Relaxed point defects in Ta6V7 (R-3m)

Each is one defect in a periodic cell, named by the atoms that it adds and removes. Nearby atoms may have rearranged, and its site needn't be the most stable one. Unless it was free, the lattice is the bulk crystal's, which may come from another functional.

One interstitial Br atom (BrTa30V35), relaxed in r2SCAN with the lattice free:
66
Lattice="0.0662 2.8697 -9.3707 -0.0446 -11.6041 9.332 -12.4982 1.4034 -18.6627" pbc="T T T"
V -12.324 2.772 -26.054
Ta -12.42 1.343 -23.399
Ta -9.983 2.851 -22.123
V -11.202 0.652 -20.809
Ta -12.461 -1.535 -19.262
V -12.452 1.394 -18.735
V -7.465 1.395 -18.667
Ta -12.452 -4.45 -18.239
Ta -9.953 -0.073 -18.222
V -11.194 -6.608 -16.656
V -9.964 -4.447 -16.648
V -11.207 -2.267 -16.64
V -8.688 -2.249 -16.647
V -7.428 -0.059 -16.623
V -6.177 2.153 -16.585
Ta -12.468 -4.455 -15.317
Ta -9.971 -0.043 -15.32
Ta -10.012 -5.87 -14.066
Ta -7.603 -1.417 -14.135
Ta -10.02 -2.967 -14.008
Ta -7.487 1.461 -13.989
Ta -7.59 -4.441 -12.689
Ta -4.973 0.088 -12.699
V -11.286 -6.593 -11.474
V -3.678 2.165 -11.47
V -8.762 -6.607 -11.434
V -10.038 -4.397 -11.425
V -8.809 -2.219 -11.431
V -7.527 0.006 -11.425
V -6.323 -2.173 -11.098
Ta -10.014 -8.759 -9.891
Ta -4.945 -0.023 -9.856
Ta -7.522 -4.428 -9.787
V -10.024 -5.854 -9.359
Ta -2.373 1.38 -8.966
Ta -7.519 -7.302 -8.867
Ta -4.955 -2.936 -8.795
V -4.977 -7.427 -7.549
V -3.575 -5.051 -7.542
V -1.107 -0.867 -7.39
V -8.769 -9.46 -7.294
V -6.274 -5.097 -7.251
V -2.44 -2.973 -7.282
V -3.679 -0.785 -7.308
Ta -7.596 -7.319 -5.949
Ta -4.992 -2.839 -5.929
Br -4.154 -6.315 -5.66
Ta -5.027 -8.7 -4.666
Ta -2.511 -4.372 -4.666
Ta -2.494 -1.483 -4.701
Ta -5.487 -5.539 -3.916
Ta 0.014 -2.935 -3.474
Ta -2.499 -7.276 -3.439
V -1.222 -5.122 -2.158
V -1.241 -0.731 -2.151
V -6.306 -9.43 -2.064
V -2.488 -2.909 -2.142
V -5.055 -7.262 -1.954
V -3.777 -5.076 -1.972
Ta -2.457 -7.279 -0.57
V -5.013 -8.723 -0.014
V -2.474 -4.389 -0.041
V -1.185 -8.037 1.986
Ta -2.156 -10.387 3.24
Ta -0.03 -8.727 4.607
V -0.042 -10.156 7.191
